Relaxed point defects in Zn2SiO4 (R-3)

Each is one defect in a periodic cell, named by the atoms that it adds and removes. Nearby atoms may have rearranged, and its site needn't be the most stable one. Unless it was free, the lattice is the bulk crystal's, which may come from another functional.

Co in place of one Zn atom (CoO48Si12Zn23, charge +2, atomic moments summing to 4.8 μB), loosely relaxed in HSE06:
84
Lattice="6.9712 -4.0248 6.1926 -6.9712 -4.0248 6.1926 0 -8.0496 -6.1926" pbc="T T T"
O -2.189 -9.354 -3.891
O 2.276 -9.329 -3.875
O -0.106 -5.471 -3.941
Zn -1.637 -10.36 -2.315
Zn 2.789 -8.298 -2.317
Zn -1.197 -5.451 -2.266
Zn 1.179 -10.629 -0.781
Zn -2.831 -7.787 -0.781
Zn 1.661 -5.731 -0.775
O -2.043 -9.583 -0.568
O 2.367 -9.054 -0.555
O -0.303 -5.56 -0.541
Zn -4.17 -12.287 0.777
O -2.265 -11.892 0.758
O 0.029 -10.616 0.776
Si -1.59 -10.404 0.769
Co 5.743 -9.533 0.789
Si 2.855 -8.259 0.775
O 4.521 -8.149 0.759
O -2.278 -6.787 0.786
O 2.319 -6.722 0.776
Si -1.251 -5.52 0.79
O -2.183 -4.175 0.772
Zn -1.553 -2.335 0.776
O -5.06 -10.547 0.947
O 4.719 -11.099 0.976
O 0.38 -2.513 0.964
O -2.013 -9.613 2.121
O 2.379 -8.993 2.134
O -0.354 -5.575 2.141
O 2.543 -12.013 2.273
Si 4.165 -11.875 2.326
Zn 1.222 -10.564 2.31
Si -5.419 -9.729 2.296
O -4.757 -8.25 2.316
Zn -2.837 -7.849 2.323
Zn 1.583 -5.747 2.305
Si 1.261 -2.552 2.324
O 2.2 -3.894 2.359
O 4.959 -5.553 2.544
O -4.642 -5.008 2.533
O -0.296 -13.524 2.583
O -5.054 -10.562 3.644
O 4.65 -11.076 3.656
O 0.319 -2.512 3.656
O -2.516 -4.059 3.838
Si -1.292 -13.512 3.869
O -2.232 -12.193 3.883
Zn -1.579 -10.353 3.866
Zn 2.789 -8.248 3.89
O 4.698 -7.863 3.862
Si 5.397 -6.389 3.878
Zn -1.226 -5.532 3.888
Si -4.146 -4.208 3.866
O 0.357 -10.547 4.049
O -2.348 -7.117 4.061
O 1.975 -6.481 4.065
O 5.017 -5.577 5.235
O -4.633 -4.952 5.221
O -0.443 -13.561 5.294
Zn 1.571 -13.779 5.403
O 2.187 -11.944 5.388
Si 1.25 -10.605 5.405
O -2.229 -9.375 5.417
O 2.254 -9.32 5.42
Si -2.828 -7.856 5.424
Zn -5.738 -6.553 5.4
Si 1.581 -5.686 5.422
O -0.028 -5.421 5.425
O 2.288 -4.203 5.444
Zn 4.193 -3.831 5.396
O -4.452 -8.009 5.457
O 0.306 -10.602 6.736
O -2.311 -7.057 6.755
O 2.016 -6.522 6.753
Zn -1.633 -10.332 6.979
Zn 2.832 -8.318 6.974
Zn -1.17 -5.462 7.001
Zn 1.178 -10.613 8.494
Zn -2.814 -7.782 8.497
Zn 1.653 -5.716 8.497
O 0.037 -10.675 10.062
O -2.248 -6.779 10.066
O 2.206 -6.72 10.06

Co in place of one Zn atom (CoO48Si12Zn23, charge +1, atomic moments summing to 3.8 μB), loosely relaxed in HSE06:
84
Lattice="6.9712 -4.0248 6.1926 -6.9712 -4.0248 6.1926 0 -8.0496 -6.1926" pbc="T T T"
O -2.201 -9.359 -3.887
O 2.277 -9.32 -3.878
O -0.114 -5.471 -3.943
Zn -1.636 -10.367 -2.312
Zn 2.791 -8.307 -2.318
Zn -1.198 -5.448 -2.257
Zn 1.176 -10.644 -0.788
Zn -2.832 -7.785 -0.784
Zn 1.663 -5.727 -0.77
O -2.036 -9.577 -0.562
O 2.37 -9.055 -0.549
O -0.297 -5.567 -0.542
O -2.184 -4.175 0.746
Zn -4.165 -12.29 0.769
O -2.264 -11.891 0.77
O 0.03 -10.612 0.777
Si -1.592 -10.407 0.774
Co 5.741 -9.543 0.789
Si 2.859 -8.258 0.778
O 4.53 -8.155 0.76
O -2.279 -6.786 0.781
O 2.323 -6.724 0.78
Si -1.257 -5.512 0.786
Zn -1.557 -2.341 0.78
O 4.735 -11.108 0.974
O -5.071 -10.546 0.953
O 0.376 -2.493 0.965
O -2.015 -9.605 2.123
O 2.389 -8.997 2.135
O -0.354 -5.581 2.133
O 2.546 -12.006 2.286
Si 4.16 -11.879 2.328
Zn 1.223 -10.57 2.309
Si -5.421 -9.725 2.301
O -4.758 -8.25 2.323
Zn -2.832 -7.84 2.322
Zn 1.584 -5.731 2.313
O 2.202 -3.889 2.345
Si 1.267 -2.556 2.319
O 4.963 -5.546 2.54
O -4.652 -5.004 2.533
O -0.301 -13.539 2.592
O -5.049 -10.563 3.643
O 4.66 -11.074 3.65
O 0.318 -2.501 3.65
O 4.699 -7.865 3.835
O -2.52 -4.054 3.84
Si -1.294 -13.518 3.878
O -2.227 -12.196 3.894
Zn -1.578 -10.35 3.862
Zn 2.788 -8.245 3.898
Si 5.397 -6.393 3.87
Zn -1.227 -5.516 3.881
Si -4.139 -4.205 3.864
O 0.357 -10.545 4.052
O -2.341 -7.117 4.062
O 1.977 -6.484 4.069
O 5.017 -5.584 5.226
O -4.642 -4.948 5.215
O -0.44 -13.572 5.306
Zn 1.579 -13.777 5.4
O 2.187 -11.945 5.406
Si 1.253 -10.61 5.405
O -2.231 -9.379 5.416
O 2.256 -9.324 5.422
O -4.452 -8.008 5.44
Si -2.832 -7.856 5.421
Zn -5.741 -6.551 5.407
Si 1.582 -5.677 5.422
O -0.032 -5.428 5.422
Zn 4.174 -3.844 5.399
O 2.282 -4.203 5.456
O 0.302 -10.603 6.736
O -2.306 -7.062 6.751
O 2.013 -6.526 6.75
Zn -1.635 -10.33 6.979
Zn 2.839 -8.313 6.978
Zn -1.17 -5.457 6.995
Zn 1.18 -10.609 8.494
Zn -2.83 -7.779 8.498
Zn 1.661 -5.709 8.49
O 0.037 -10.675 10.06
O -2.248 -6.783 10.077
O 2.198 -6.718 10.058

Co in place of one Zn atom (CoO48Si12Zn23, atomic moments summing to 2.9 μB), relaxed in HSE06:
84
Lattice="6.9712 -4.0248 6.1926 -6.9712 -4.0248 6.1926 0 -8.0496 -6.1926" pbc="T T T"
O -2.23 -9.38 -3.87
O 2.264 -9.315 -3.871
O -0.028 -5.46 -3.867
Zn -1.648 -10.369 -2.305
Zn 2.83 -8.317 -2.306
Zn -1.179 -5.465 -2.307
Zn 1.184 -10.642 -0.791
Zn -2.836 -7.782 -0.789
Zn 1.648 -5.724 -0.79
O -2.014 -9.568 -0.554
O 2.318 -9.033 -0.553
O -0.308 -5.541 -0.552
Zn -4.171 -12.277 0.782
O -2.266 -11.888 0.757
O 0.037 -10.645 0.774
Si -1.58 -10.413 0.775
Co 5.732 -9.541 0.785
Si 2.828 -8.23 0.775
O 4.45 -8.086 0.752
O -2.267 -6.782 0.774
O 2.224 -6.715 0.775
Si -1.259 -5.498 0.776
O -2.194 -4.166 0.758
Zn -1.575 -2.323 0.782
O 4.642 -11.15 0.969
O -4.991 -10.514 0.969
O 0.364 -2.486 0.966
O -1.967 -9.605 2.128
O 2.33 -8.974 2.128
O -0.364 -5.564 2.129
O 2.511 -12.03 2.334
Si 4.132 -11.891 2.322
Zn 1.221 -10.575 2.315
Si -5.384 -9.708 2.324
O -4.701 -8.231 2.339
Zn -2.796 -7.845 2.316
Zn 1.573 -5.724 2.317
O 2.194 -3.882 2.338
Si 1.258 -2.551 2.32
O -0.305 -13.586 2.539
O 4.954 -5.547 2.542
O -4.648 -5.009 2.543
O 4.643 -11.088 3.65
O 0.308 -2.511 3.649
O -4.947 -10.551 3.654
O -2.195 -12.216 3.85
Si -1.256 -13.545 3.866
Zn -1.578 -10.372 3.877
Zn 2.799 -8.253 3.879
O 4.705 -7.868 3.853
Si 5.391 -6.392 3.871
Zn -1.223 -5.521 3.879
Si -4.135 -4.209 3.873
O -2.514 -4.066 3.854
O 0.361 -10.532 4.063
O -2.329 -7.121 4.064
O 1.969 -6.493 4.064
O -0.365 -13.607 5.221
O 5.005 -5.583 5.225
O -4.638 -4.951 5.227
Zn 1.567 -13.777 5.415
O 2.19 -11.933 5.432
Si 1.256 -10.601 5.416
O -2.229 -9.377 5.417
O 2.265 -9.318 5.418
O -4.457 -8.002 5.434
Si -2.836 -7.861 5.417
Zn -5.747 -6.548 5.41
Si 1.583 -5.683 5.417
O -0.033 -5.446 5.416
O 2.273 -4.21 5.434
Zn 4.179 -3.821 5.41
O 0.307 -10.558 6.746
O -2.322 -7.061 6.747
O 2.017 -6.53 6.746
Zn -1.65 -10.366 6.981
Zn 2.832 -8.319 6.983
Zn -1.182 -5.459 6.98
Zn 1.185 -10.636 8.499
Zn -2.831 -7.782 8.498
Zn 1.651 -5.731 8.499
O 0.036 -10.649 10.063
O -2.26 -6.784 10.061
O 2.227 -6.719 10.066

Co in place of one Zn atom (CoO48Si12Zn23, charge -1, atomic moments summing to 2.4 μB), loosely relaxed in HSE06:
84
Lattice="6.9712 -4.0248 6.1926 -6.9712 -4.0248 6.1926 0 -8.0496 -6.1926" pbc="T T T"
O -2.231 -9.375 -3.875
O 2.251 -9.314 -3.869
O -0.014 -5.477 -3.856
Zn -1.655 -10.361 -2.305
Zn 2.838 -8.328 -2.304
Zn -1.177 -5.467 -2.294
Zn 1.176 -10.65 -0.794
Zn -2.846 -7.784 -0.79
Zn 1.659 -5.73 -0.792
O -2.013 -9.563 -0.551
O 2.313 -9.043 -0.555
O -0.296 -5.537 -0.548
O 4.45 -8.092 0.728
Zn -4.172 -12.282 0.784
O -2.269 -11.886 0.759
O 0.034 -10.651 0.776
Si -1.581 -10.411 0.775
Co 5.741 -9.536 0.812
Si 2.828 -8.24 0.77
O -2.263 -6.779 0.767
O 2.224 -6.726 0.775
Si -1.253 -5.497 0.775
O -2.189 -4.167 0.753
Zn -1.582 -2.321 0.778
O 4.64 -11.141 0.977
O -4.992 -10.514 0.967
O 0.357 -2.485 0.963
O -1.967 -9.599 2.127
O 2.35 -8.987 2.129
O -0.363 -5.566 2.13
O 2.507 -12.026 2.333
Si 4.127 -11.888 2.326
Zn 1.215 -10.572 2.317
Si -5.364 -9.707 2.326
O -4.698 -8.224 2.33
Zn -2.788 -7.835 2.314
Zn 1.576 -5.731 2.317
O 2.188 -3.884 2.331
Si 1.25 -2.555 2.317
O -0.298 -13.604 2.55
O 4.946 -5.547 2.54
O -4.648 -5.007 2.546
O 4.643 -11.08 3.649
O -4.9 -10.541 3.649
O 0.299 -2.521 3.645
O -2.187 -12.216 3.84
O 4.71 -7.868 3.841
Si -1.259 -13.551 3.87
Zn -1.591 -10.367 3.879
Zn 2.801 -8.258 3.881
Si 5.389 -6.388 3.868
Zn -1.219 -5.511 3.882
Si -4.134 -4.21 3.875
O -2.514 -4.064 3.856
O 0.354 -10.523 4.066
O -2.33 -7.11 4.064
O 1.967 -6.501 4.064
O -0.378 -13.623 5.232
O 4.998 -5.58 5.221
O -4.644 -4.951 5.227
Zn 1.558 -13.782 5.412
O 2.178 -11.937 5.429
Si 1.253 -10.599 5.416
O -2.226 -9.364 5.419
O 2.272 -9.325 5.42
O -4.457 -8 5.431
Si -2.837 -7.85 5.417
Zn -5.752 -6.552 5.409
Si 1.585 -5.687 5.417
O -0.03 -5.449 5.422
O 2.273 -4.213 5.428
Zn 4.178 -3.813 5.415
O 0.301 -10.563 6.746
O -2.331 -7.047 6.746
O 2.025 -6.53 6.744
Zn -1.656 -10.364 6.979
Zn 2.834 -8.32 6.985
Zn -1.176 -5.455 6.991
Zn 1.185 -10.631 8.497
Zn -2.835 -7.781 8.494
Zn 1.657 -5.734 8.498
O 0.034 -10.642 10.059
O -2.274 -6.78 10.062
O 2.231 -6.719 10.068
